Relaxed surfaces of Co7NiSi16 (Fm-3m)

Miller indices refer to the conventional cell with roughly a = 10.6 Å. A slab's termination, or an adsorbate's site, needn't be the most stable one. Unless it was free, the lattice is the bulk crystal's, which may come from another functional.

A (111) slab (14 Co, 2 Ni and 32 Si atoms), relaxed in PBEsol with the first 24 atoms held:
48
Lattice="7.5198 0 0 -3.7599 6.5123 0 0 0 24.7713" pbc="T T F"
Si 0 0 10.074
Si -1.86 3.267 10.07
Si 1.86 3.267 10.07
Si 0 6.49 10.07
Co 0 2.171 10.846
Ni 3.76 2.171 10.846
Co -1.88 5.427 10.846
Co 1.88 5.427 10.846
Si 1.86 1.074 11.621
Si 5.659 1.074 11.621
Si 0 4.342 11.618
Si 3.76 4.364 11.621
Si 0 2.175 13.15
Si -1.876 5.425 13.15
Si 1.876 5.425 13.15
Si 3.76 2.171 13.172
Co 1.88 1.085 13.916
Co 5.64 1.085 13.916
Co 0 4.342 13.916
Co 3.76 4.342 13.916
Si 0 0 14.659
Si -1.876 3.258 14.682
Si 1.876 3.258 14.682
Si 0 6.508 14.682
Si 1.878 1.084 7.127
Si 5.642 1.084 7.127
Si 0 4.342 7.132
Si 3.76 4.344 7.127
Co 0 0 7.793
Co 3.76 0.001 7.794
Co 1.881 3.256 7.794
Co 5.639 3.256 7.794
Si 0 2.169 8.542
Si 3.76 2.171 8.515
Si -1.882 5.428 8.542
Si 1.882 5.428 8.542
Si 1.893 1.093 16.21
Si 5.627 1.093 16.21
Si 0 4.342 16.207
Si 3.76 4.327 16.21
Ni 0 0 16.988
Co 3.76 0.003 16.972
Co 1.883 3.254 16.972
Co 5.637 3.254 16.972
Si 0 2.208 17.645
Si 3.76 2.171 17.632
Si -1.847 5.408 17.645
Si 1.847 5.408 17.645

A (331) slab (35 Co, 5 Ni and 80 Si atoms), relaxed in PBEsol with the first 44 atoms held:
120
Lattice="7.5198 0 0 3.7599 16.3891 0 0 0 26.8289" pbc="T T F"
Si 1.876 0.434 11.276
Si 5.644 0.434 11.276
Si 3.76 8.624 11.281
Si 7.52 8.644 11.292
Si 3.76 6.041 11.889
Si 7.52 6.029 11.909
Si 5.659 14.246 11.883
Si 9.38 14.246 11.883
Co 1.88 4.744 12.191
Co 5.64 4.744 12.191
Ni 3.76 12.939 12.191
Co 7.52 12.939 12.191
Si 7.52 3.447 12.493
Si 3.76 3.459 12.474
Si 5.659 11.631 12.5
Si 9.38 11.631 12.5
Si 3.76 0.845 13.09
Si 7.52 0.864 13.102
Si 5.636 9.055 13.107
Si 9.403 9.055 13.107
Co 3.76 7.763 13.411
Co 7.52 7.763 13.411
Co 5.64 15.958 13.411
Co 9.4 15.958 13.411
Si 1.884 6.472 13.716
Si 5.636 6.472 13.716
Si 3.76 14.682 13.732
Si 7.52 14.662 13.721
Si 1.86 3.895 14.323
Si 5.659 3.895 14.323
Si 3.76 12.067 14.349
Si 7.52 12.08 14.329
Ni 3.76 2.588 14.631
Co 7.52 2.588 14.631
Co 5.64 10.782 14.631
Co 9.4 10.782 14.631
Si 1.86 1.28 14.939
Si 5.659 1.28 14.939
Si 3.76 9.485 14.933
Si 7.52 9.497 14.914
Si 3.76 6.902 15.542
Si 7.52 6.883 15.53
Si 5.644 15.093 15.547
Si 9.396 15.093 15.547
Si 3.76 10.294 7.159
Si 7.52 10.296 7.157
Co 5.644 8.975 7.337
Co 9.396 8.975 7.337
Si 7.52 7.677 7.624
Si 3.76 7.715 7.661
Si 3.76 5.203 8.244
Si 7.52 5.22 8.196
Si 5.643 13.298 8.363
Si 9.397 13.298 8.363
Co 1.878 3.885 8.509
Co 5.643 3.885 8.509
Co 3.76 12.049 8.561
Co 7.52 12.046 8.558
Si 5.641 10.737 8.813
Si 9.398 10.737 8.813
Si 3.76 2.633 8.895
Si 7.52 2.639 8.897
Si 1.896 8.188 9.446
Si 5.624 8.188 9.446
Si 3.76 16.345 9.488
Si 7.52 16.344 9.488
Co 3.76 6.887 9.794
Ni 7.52 6.894 9.815
Co 5.64 15.108 9.752
Co 9.4 15.108 9.752
Si 1.895 5.566 10.03
Si 5.625 5.566 10.031
Si 3.76 13.802 10.031
Si 7.52 13.79 10.054
Si 1.88 3.023 10.634
Si 5.639 3.023 10.634
Si 3.76 11.183 10.658
Si 7.52 11.206 10.67
Co 3.76 1.729 10.973
Co 7.52 1.731 10.966
Co 5.64 9.913 10.975
Co 9.4 9.913 10.975
Co 1.88 5.599 15.846
Co 5.64 5.599 15.846
Co 7.52 13.808 15.847
Co 3.76 13.808 15.852
Si 3.76 4.325 16.207
Si 7.52 4.302 16.197
Si 5.643 12.515 16.15
Si 9.397 12.515 16.15
Si 3.76 1.748 16.827
Si 7.52 1.764 16.804
Si 5.629 9.938 16.764
Si 9.411 9.938 16.764
Co 1.881 0.448 17.017
Co 5.639 0.448 17.017
Co 3.76 8.613 17.081
Ni 7.52 8.597 17.093
Si 1.911 7.342 17.347
Si 5.609 7.343 17.347
Si 3.76 15.567 17.346
Si 7.52 15.545 17.371
Si 1.877 4.724 17.944
Si 5.643 4.724 17.944
Si 3.76 12.966 17.994
Si 7.52 12.994 17.998
Co 3.759 3.461 18.317
Co 7.519 3.46 18.327
Co 5.639 11.669 18.271
Co 9.401 11.669 18.271
Si 3.76 10.423 18.459
Si 7.52 10.452 18.482
Si 1.877 2.116 18.602
Si 5.643 2.116 18.602
Si 5.665 16.039 19.164
Si 9.374 16.039 19.164
Ni 3.76 14.75 19.481
Co 7.52 14.741 19.493
Si 5.664 13.414 19.679
Si 9.375 13.414 19.679

A (110) slab (21 Co, 3 Ni and 48 Si atoms), relaxed in PBEsol with the first 24 atoms held:
72
Lattice="7.5198 0 0 0 10.6346 0 0 0 23.4394" pbc="T T F"
Si 0 1.327 10.786
Si 3.76 1.343 10.77
Co 1.88 2.659 10.79
Co 5.64 2.659 10.79
Si 0 3.974 10.809
Si 3.76 3.991 10.793
Si 3.76 6.644 10.793
Si 0 6.66 10.809
Co 1.88 7.976 10.79
Co 5.64 7.976 10.79
Si 0 9.308 10.786
Si 3.76 9.291 10.77
Co 0 0 12.669
Ni 3.76 0 12.669
Si 1.86 1.343 12.669
Si 5.659 1.343 12.669
Si 1.884 3.991 12.669
Si 5.636 3.991 12.669
Co 0 5.317 12.669
Co 3.76 5.317 12.669
Si 1.884 6.644 12.669
Si 5.636 6.644 12.669
Si 1.86 9.291 12.669
Si 5.659 9.291 12.669
Co 1.88 2.685 7.023
Co 5.64 2.685 7.023
Si 0 4.066 7.006
Si 3.76 4.052 7.043
Si 0 6.569 7.006
Si 3.76 6.583 7.043
Co 1.88 7.95 7.023
Co 5.64 7.95 7.023
Si 0 1.413 7.112
Si 3.76 1.391 7.102
Si 0 9.221 7.112
Si 3.76 9.243 7.102
Co 0 0 8.888
Co 3.76 0 8.906
Si 1.882 1.342 8.885
Si 5.638 1.342 8.885
Si 1.898 3.973 8.884
Si 5.622 3.973 8.884
Si 1.898 6.662 8.884
Si 5.622 6.662 8.884
Si 1.882 9.293 8.885
Si 5.638 9.293 8.885
Ni 0 5.317 8.971
Co 3.76 5.317 8.957
Co 1.881 2.657 14.518
Co 5.639 2.657 14.518
Co 1.881 7.977 14.518
Co 5.639 7.977 14.518
Si 0 1.312 14.59
Si 3.76 1.334 14.607
Si 0 3.979 14.559
Si 3.76 4.005 14.579
Si 3.76 6.63 14.579
Si 0 6.656 14.559
Si 0 9.323 14.59
Si 3.76 9.301 14.607
Co 3.76 0 16.446
Si 1.877 1.361 16.416
Si 5.643 1.361 16.416
Si 1.902 3.946 16.413
Si 5.618 3.946 16.413
Ni 0 5.317 16.443
Si 1.902 6.688 16.413
Si 5.618 6.688 16.413
Si 1.877 9.274 16.416
Si 5.643 9.274 16.416
Co 0 0 16.455
Co 3.76 5.317 16.45
